Relaxed point defects in Ba3SrTi4O12 (I4mm)

Each is one defect in a periodic cell, named by the atoms that it adds and removes. Nearby atoms may have rearranged, and its site needn't be the most stable one. Unless it was free, the lattice is the bulk crystal's, which may come from another functional.

V in place of one Ti atom (Ba12O48Sr4Ti15V, charge -1, atomic moments summing to 1.8 μB), loosely relaxed in r2SCAN:
80
Lattice="-7.9115 7.9115 0 7.9115 7.9115 0 0 7.9115 -8.1232" pbc="T T T"
Sr 3.926 11.879 -8.083
Sr 3.914 19.771 -8.076
O -0.004 9.875 -6.172
O -1.99 11.872 -6.195
O 1.996 11.936 -6.168
O -3.945 13.814 -6.183
O 3.97 13.841 -6.183
O -0.004 13.872 -6.168
O -1.979 15.821 -6.185
O 1.974 15.842 -6.18
O 5.949 15.816 -6.182
O -3.946 17.826 -6.192
O -0.001 17.79 -6.171
O 3.973 17.818 -6.188
O -2.002 19.781 -6.2
O 2.001 19.756 -6.195
O -0.004 21.747 -6.168
Ti -1.961 9.885 -6.051
V 1.967 9.888 -6.102
Ti 1.965 13.822 -6.067
Ti -5.951 13.881 -6.06
O -5.954 15.758 -6.138
Ti -2.006 17.799 -6.055
Ti 1.961 17.795 -6.063
Ti -1.983 13.849 -6.048
Ti 5.93 13.85 -6.046
O -1.935 9.858 -4.187
O 1.955 9.858 -4.159
O -5.948 13.844 -4.162
O -1.943 13.874 -4.186
O 1.958 13.89 -4.169
O 5.967 13.871 -4.186
O -1.948 17.772 -4.191
O 1.961 17.777 -4.179
Sr 0.011 7.925 -4.055
Ba -3.964 11.861 -4.098
Ba 0.004 11.863 -4.101
Ba 3.938 11.86 -4.098
Ba -3.975 15.83 -4.094
Sr -0.004 15.822 -4.054
Ba 3.945 15.828 -4.095
Ba -0.006 19.775 -4.097
O 0.025 5.946 -2.124
O -1.938 7.911 -2.135
O 1.978 7.898 -2.125
O -3.932 9.898 -2.104
O 0.02 9.869 -2.13
O 3.986 9.897 -2.119
O -5.903 11.861 -2.102
O -1.962 11.865 -2.127
O 2.005 11.876 -2.115
O 5.948 11.865 -2.126
O -3.927 13.835 -2.114
O 3.983 13.837 -2.115
O 0.026 13.865 -2.127
O -1.935 15.823 -2.138
O 1.983 15.827 -2.113
O 0.031 17.783 -2.118
Ti -2.026 5.927 -1.995
Ti 1.936 5.932 -2.012
Ti -5.969 9.894 -1.992
Ti -2.022 9.894 -1.994
Ti 1.938 9.892 -2.048
Ti 5.887 9.895 -1.995
Ti -2.024 13.839 -1.996
Ti 1.938 13.842 -2.01
O 2.012 9.918 -0.154
O -1.995 5.911 -0.134
O 2.012 5.908 -0.127
O -5.9 9.921 -0.109
O -1.999 9.912 -0.131
O 5.922 9.911 -0.133
O -1.993 13.822 -0.136
O 2.012 13.813 -0.126
Ba -0.01 3.962 -0.014
Ba -3.978 7.904 -0.014
Ba 0.003 7.915 -0.021
Ba 3.93 7.917 -0.018
Ba -0.002 11.863 -0.017
Ba -0.003 15.816 -0.019

V in place of one Ti atom (Ba12O48Sr4Ti15V, charge -3, atomic moments summing to 3.6 μB), loosely relaxed in r2SCAN:
80
Lattice="-7.9115 7.9115 0 7.9115 7.9115 0 0 7.9115 -8.1232" pbc="T T T"
O -2.003 11.874 -6.193
O 2.001 11.918 -6.164
O -3.949 13.827 -6.175
O 3.965 13.83 -6.178
O -0.008 13.854 -6.166
O -1.967 15.815 -6.18
O 1.962 15.824 -6.153
O 5.933 15.813 -6.183
O -3.892 17.821 -6.166
O 0 17.788 -6.162
O 3.944 17.82 -6.177
O -1.99 19.787 -6.19
O 1.994 19.776 -6.169
O -0.009 21.766 -6.165
Ti -1.934 9.884 -6.085
O -0.053 9.873 -6.148
V 1.982 9.889 -6.146
Ti -1.974 13.848 -6.062
Ti 1.979 13.814 -6.114
Ti -5.938 13.88 -6.107
Ti 5.938 13.851 -6.061
O -5.948 15.773 -6.138
Ti -2 17.8 -6.071
Ti 1.983 17.798 -6.133
O -1.961 9.862 -4.174
O -1.948 13.87 -4.187
O 5.962 13.871 -4.186
O -1.948 17.773 -4.161
O 1.948 17.773 -4.165
Sr 0.022 7.937 -4.064
Ba -3.971 11.855 -4.099
Ba 0.007 11.854 -4.093
Ba 3.938 11.859 -4.092
O -5.96 13.868 -4.141
O 1.95 13.872 -4.145
Ba -3.971 15.83 -4.092
Sr 0.027 15.84 -4.076
Ba 3.939 15.833 -4.098
Ba 0.009 19.768 -4.101
O 1.945 9.857 -4.043
O -0.001 5.948 -2.116
Ti 1.975 5.931 -2.051
O -1.963 7.907 -2.128
O 1.96 7.899 -2.095
O -3.952 9.899 -2.11
O -0.019 9.871 -2.104
Ti 1.985 9.888 -2.109
O 3.961 9.902 -2.081
O -5.924 11.871 -2.102
O -1.987 11.87 -2.118
O 1.988 11.875 -2.082
O 5.927 11.867 -2.118
O -3.952 13.835 -2.103
O 3.959 13.836 -2.104
O 0 13.863 -2.118
O -1.959 15.822 -2.129
O 1.96 15.821 -2.116
O -0.002 17.784 -2.114
Ti -1.989 5.928 -1.998
Ti -5.929 9.895 -2.034
Ti -1.978 9.892 -2.014
Ti 5.935 9.891 -2.022
Ti -1.986 13.842 -2.002
Ti 1.976 13.842 -2.049
O -1.999 5.908 -0.115
O 2.006 5.903 -0.091
O -5.899 9.919 -0.133
O -2.009 9.918 -0.119
O 1.999 9.916 -0.06
O 5.909 9.917 -0.107
O -2 13.818 -0.118
O 2.004 13.824 -0.09
Ba 0.004 3.945 -0.04
Sr 3.939 3.946 -0.008
Ba -3.971 7.916 -0.04
Ba 0.014 7.927 -0.04
Ba 3.935 7.924 -0.042
Sr 3.923 11.843 -0.007
Ba 0.015 11.852 -0.039
Ba 0.005 15.832 -0.043

V in place of one Ti atom (Ba12O48Sr4Ti15V, charge -2, atomic moments summing to 2.7 μB), loosely relaxed in r2SCAN:
80
Lattice="-7.9115 7.9115 0 7.9115 7.9115 0 0 7.9115 -8.1232" pbc="T T T"
Sr 3.938 11.864 -8.093
Sr 3.914 19.746 -8.089
O -2.001 11.875 -6.197
O 2 11.916 -6.169
O -3.944 13.826 -6.185
O 3.97 13.829 -6.186
O -0.004 13.855 -6.172
O -1.965 15.816 -6.18
O 1.965 15.825 -6.165
O 5.936 15.812 -6.184
O -3.897 17.822 -6.168
O 0.004 17.789 -6.169
O 3.947 17.819 -6.186
O -1.99 19.785 -6.195
O 1.995 19.777 -6.182
O -0.005 21.764 -6.17
Ti -1.934 9.884 -6.07
O -0.048 9.872 -6.147
V 1.983 9.889 -6.147
Ti -1.981 13.848 -6.052
Ti 1.968 13.815 -6.081
Ti -5.948 13.885 -6.074
O -5.952 15.777 -6.139
Ti -2.004 17.8 -6.057
Ti 1.978 17.796 -6.107
Ti 5.932 13.85 -6.05
O -1.961 9.862 -4.171
O -5.952 13.862 -4.155
O -1.945 13.872 -4.186
O 1.958 13.874 -4.161
O 5.964 13.87 -4.185
O -1.942 17.772 -4.159
O 1.951 17.775 -4.174
Sr 0.018 7.943 -4.071
O 1.946 9.86 -4.052
Ba -3.968 11.851 -4.109
Ba 0.008 11.851 -4.104
Ba 3.938 11.853 -4.102
Ba -3.974 15.837 -4.103
Sr 0.018 15.836 -4.077
Ba 3.941 15.837 -4.106
Ba 0.008 19.77 -4.108
O 0.01 5.945 -2.122
O -1.957 7.905 -2.132
O 1.965 7.894 -2.103
O -3.946 9.898 -2.108
O -0.019 9.871 -2.107
Ti 1.977 9.888 -2.106
O 3.97 9.9 -2.087
O -5.917 11.867 -2.105
O -1.979 11.87 -2.124
O 1.992 11.882 -2.092
O 5.935 11.868 -2.123
O -3.941 13.836 -2.114
O 3.969 13.837 -2.112
O 0.01 13.865 -2.126
O -1.951 15.821 -2.135
O 1.968 15.823 -2.116
O 0.007 17.784 -2.108
Ti -2.008 5.929 -1.996
Ti 1.952 5.93 -2.021
Ti -5.94 9.894 -2.013
Ti -1.989 9.892 -2.006
Ti 5.922 9.893 -2.015
Ti -2.006 13.838 -1.998
Ti 1.954 13.841 -2.019
O -1.997 5.909 -0.135
O 2.012 5.9 -0.12
O -5.903 9.92 -0.129
O -2.006 9.916 -0.132
O 1.998 9.916 -0.102
O 5.914 9.914 -0.123
O -1.995 13.82 -0.137
O 2.01 13.826 -0.119
Ba -0.002 3.953 -0.02
Ba -3.969 7.915 -0.019
Ba 0.014 7.923 -0.026
Ba 3.933 7.926 -0.022
Ba 0.013 11.855 -0.022
Ba 0.001 15.825 -0.025

V in place of one Ti atom (Ba12O48Sr4Ti15V, atomic moments summing to 0.9 μB), loosely relaxed in r2SCAN:
80
Lattice="-7.9115 7.9115 0 7.9115 7.9115 0 0 7.9115 -8.1232" pbc="T T T"
Sr -3.973 11.877 -8.068
Sr 3.924 11.866 -8.08
O 0.007 9.884 -6.18
O -1.994 11.871 -6.195
O 2.004 11.864 -6.206
O -3.942 13.822 -6.189
O 3.972 13.822 -6.191
O 0.01 13.858 -6.172
O -5.942 15.809 -6.188
O -1.96 15.821 -6.183
O 1.984 15.816 -6.177
O 5.949 15.814 -6.18
O -3.937 17.824 -6.195
O 0.023 17.786 -6.165
O 3.978 17.816 -6.182
O -1.983 19.775 -6.199
O 2.011 19.766 -6.192
O 0.009 21.754 -6.174
Ti -1.989 9.887 -6.051
Ti -5.967 13.876 -6.052
Ti -1.997 13.851 -6.051
Ti 1.948 13.853 -6.054
Ti 5.914 13.852 -6.052
Ti -2.015 17.801 -6.057
V 1.95 9.894 -6.04
Ti 1.942 17.806 -6.034
O 1.965 9.858 -4.285
O -1.934 9.856 -4.189
O -5.952 13.872 -4.191
O -1.941 13.873 -4.19
O 1.964 13.861 -4.192
O 5.969 13.873 -4.19
O -1.947 17.772 -4.195
O 1.963 17.777 -4.176
Ba -3.962 11.87 -4.09
Ba -0.019 11.873 -4.094
Ba 3.955 11.876 -4.096
Ba -3.958 15.815 -4.091
Ba 3.945 15.822 -4.086
Ba -0.018 19.782 -4.086
Sr -0.034 7.904 -4.036
Sr -0.025 15.825 -4.038
O 0.03 5.955 -2.127
O -1.936 7.91 -2.138
O 1.981 7.921 -2.146
O -3.928 9.897 -2.107
O 0.043 9.867 -2.142
O 3.97 9.895 -2.126
O -5.907 11.866 -2.112
O -1.961 11.864 -2.125
O 2.004 11.852 -2.134
O 5.945 11.864 -2.123
O -3.93 13.837 -2.114
O 3.981 13.834 -2.113
O 0.031 13.862 -2.129
O -1.937 15.824 -2.14
O 1.979 15.82 -2.126
O 0.029 17.781 -2.121
Ti -2.028 5.927 -1.992
Ti 1.939 5.933 -1.993
Ti -5.972 9.896 -1.982
Ti -2.025 9.897 -1.993
Ti 5.885 9.897 -1.993
Ti -2.026 13.839 -1.994
Ti 1.938 13.845 -1.994
Ti 1.949 9.897 -1.942
O -1.995 5.908 -0.131
O 2.014 5.91 -0.133
O -5.897 9.916 -0.113
O -1.985 9.911 -0.132
O 2.016 9.917 -0.116
O 5.91 9.913 -0.134
O -1.994 13.822 -0.133
O 2.016 13.806 -0.134
Ba -0.012 3.954 -0.012
Ba -3.972 7.914 -0.016
Ba -0.015 7.908 -0.018
Ba 3.948 7.909 -0.014
Ba 7.9 7.915 -0.016
Ba -0.017 11.873 -0.016

V in place of one Ti atom (Ba24O96Sr8Ti31V, charge +1), relaxed in r2SCAN:
160
Lattice="7.9115 7.9115 -8.1232 7.9115 7.9115 8.1232 7.9115 -7.9115 -8.1232" pbc="T T T"
Ti 13.818 -1.967 -14.181
V 17.725 1.974 -14.128
O 13.907 1.943 -12.34
Sr 15.776 -0.023 -12.135
O 13.88 -0.001 -10.252
O 11.894 1.984 -10.253
O 15.861 1.955 -10.271
O 11.888 -1.987 -10.247
O 17.823 3.942 -10.242
O 13.851 3.955 -10.241
Ti 9.861 -5.931 -10.116
Ti 9.86 -1.989 -10.112
Ti 13.801 -1.988 -10.108
Ti 9.86 1.982 -10.114
Ti 13.811 1.984 -10.119
Ti 17.781 1.985 -10.056
Ti 9.861 5.934 -10.118
Ti 13.805 5.929 -10.113
Ti 17.773 5.93 -10.116
Ti 21.717 5.928 -10.112
O 9.93 2.008 -8.252
O 13.831 2.003 -8.263
O 9.929 5.914 -8.252
O 13.825 5.906 -8.256
O 17.838 5.898 -8.262
O 9.931 -2.029 -8.243
Ba 11.861 0.001 -8.155
Sr 11.835 -3.975 -8.087
Ba 15.805 -0.005 -8.147
Sr 11.856 3.957 -8.108
Ba 15.807 3.96 -8.145
Sr 19.769 3.968 -8.083
O 8.04 -5.95 -6.189
O 9.94 -4.098 -6.194
O 7.954 -2.008 -6.194
O 11.872 -2.025 -6.203
O 9.892 -0.02 -6.17
O 13.852 -0.005 -6.176
O 7.945 1.974 -6.192
O 11.88 1.998 -6.201
O 15.84 1.966 -6.181
O 9.92 3.975 -6.184
O 13.83 3.955 -6.187
O 17.836 3.956 -6.187
O 11.883 5.927 -6.198
O 15.844 5.941 -6.186
O 19.809 5.921 -6.196
O 7.952 5.968 -6.188
O 13.866 7.909 -6.173
O 17.804 7.914 -6.178
O 21.797 7.923 -6.18
O 9.918 8.005 -6.19
Ti 5.909 -1.974 -6.059
Ti 13.813 -1.978 -6.055
Ti 9.857 -1.911 -6.06
Ti 5.906 1.976 -6.053
Ti 9.852 1.994 -6.053
Ti 13.814 1.974 -6.055
Ti 9.861 5.923 -6.063
Ti 13.818 5.942 -6.055
Ti 13.789 9.884 -6.051
Ti 21.662 9.89 -6.072
Ti 17.757 1.97 -6.038
Ti 17.759 5.94 -6.048
Ti 17.725 9.882 -6.047
O 9.878 9.858 -4.264
O 5.978 -1.953 -4.201
O 9.876 -1.98 -4.21
O 5.98 1.948 -4.198
O 13.875 1.949 -4.197
O 9.873 1.956 -4.203
O 5.978 5.97 -4.199
O 9.87 5.984 -4.212
O 13.88 5.963 -4.195
O 17.781 5.962 -4.193
O 13.873 9.858 -4.194
O 17.777 9.862 -4.193
Ba 11.863 -3.95 -4.089
Ba 7.892 -3.944 -4.076
Ba 11.864 0.002 -4.076
Ba 7.899 3.958 -4.079
Ba 11.865 3.958 -4.082
Ba 15.811 3.956 -4.081
Ba 19.77 3.956 -4.091
Ba 11.863 7.905 -4.083
Ba 19.765 7.91 -4.078
Sr 7.882 0.008 -4.018
Sr 15.796 -0.003 -4.027
Sr 15.797 7.908 -4.021
O 3.978 -1.988 -2.126
O 7.937 -1.96 -2.139
O 11.888 -1.985 -2.124
O 5.97 -0.001 -2.131
O 9.882 -0.004 -2.132
O 13.877 0 -2.124
O 3.981 1.985 -2.132
O 7.937 1.959 -2.134
O 11.892 1.987 -2.113
O 15.84 1.955 -2.139
O 5.937 3.956 -2.115
O 9.912 3.96 -2.116
O 13.849 3.953 -2.108
O 17.822 3.959 -2.118
O 11.89 5.924 -2.121
O 7.936 5.957 -2.138
O 15.847 5.952 -2.131
O 9.886 7.922 -2.129
O 13.875 7.911 -2.126
O 17.796 7.909 -2.114
O 11.875 9.894 -2.129
O 15.843 9.869 -2.133
O 13.845 11.865 -2.114
O 17.823 11.865 -2.107
Ti 5.891 1.984 -1.988
Ti 9.859 1.985 -1.988
Ti 13.811 1.983 -1.987
Ti 9.861 5.935 -1.99
Ti 13.809 5.926 -1.987
Ti 13.805 9.896 -1.988
O 2.02 2 -0.154
O 5.909 2.005 -0.129
O 9.927 2.008 -0.132
O 13.843 1.999 -0.117
O 5.913 5.905 -0.13
O 9.927 5.907 -0.136
O 13.83 5.905 -0.13
O 9.927 9.918 -0.11
O 13.82 9.915 -0.132
O 13.827 13.82 -0.131
Ba 3.943 0.009 -0.025
Ba 7.897 -0.001 -0.032
Ba 11.854 -0.006 -0.032
Ba 15.822 0 -0.035
Ba 7.899 3.955 -0.024
Sr 11.84 3.967 0.018
Ba 15.825 3.952 -0.03
Ba 11.868 7.903 -0.018
Ba 15.811 7.912 -0.035
Ba 15.81 11.87 -0.033
O 3.958 1.983 1.932
O 7.923 1.968 1.942
O 11.895 1.995 1.934
O 13.862 3.936 1.934
O 5.922 3.951 1.937
O 9.922 3.95 1.931
O 7.929 5.937 1.939
O 11.901 5.901 1.926
O 9.896 7.907 1.949
O 11.897 9.908 1.929
O 13.85 11.873 1.937
O 13.882 7.903 1.95
Ti 9.846 5.937 2.073
O 5.963 5.96 3.926
O 9.871 5.954 3.928
O 9.871 9.861 3.932
Ba 7.894 3.957 4.043
Ba 11.856 3.957 4.039
Ba 11.863 7.91 4.038
O 7.934 5.952 5.989
O 9.883 7.904 5.99
